Relaxed crystal structures

Ba2ScUO6 (Fm-3m), relaxed in r2SCAN:
{"group": "Fm-3m", "cell": {"a": 8.509}, "sites": [["Ba", "8c", 0.25, 0.25, 0.25], ["Sc", "4a", 0, 0, 0], ["U", "4b", 0.5, 0.5, 0.5], ["O", "24e", 0.2479, 0, 0]]}

Ba2CaUO6 (Fm-3m), relaxed in r2SCAN:
{"group": "Fm-3m", "cell": {"a": 8.7}, "sites": [["Ba", "8c", 0.25, 0.25, 0.25], ["Ca", "4a", 0, 0, 0], ["U", "4b", 0.5, 0.5, 0.5], ["O", "24e", 0.2615, 0, 0]]}

Rb2ThUO6 (Fm-3m), relaxed in r2SCAN:
{"group": "Fm-3m", "cell": {"a": 8.823}, "sites": [["Rb", "8c", 0.25, 0.25, 0.25], ["Th", "4a", 0, 0, 0], ["U", "4b", 0.5, 0.5, 0.5], ["O", "24e", 0.2625, 0, 0]]}

Cs2UO4 (I4/mmm), relaxed in HSE06:
{"group": "I4/mmm", "cell": {"a": 4.406, "c": 15.112}, "sites": [["Cs", "4e", 0, 0, 0.3479], ["U", "2a", 0, 0, 0], ["O", "4c", 0, 0.5, 0], ["O", "4e", 0, 0, 0.125]]}
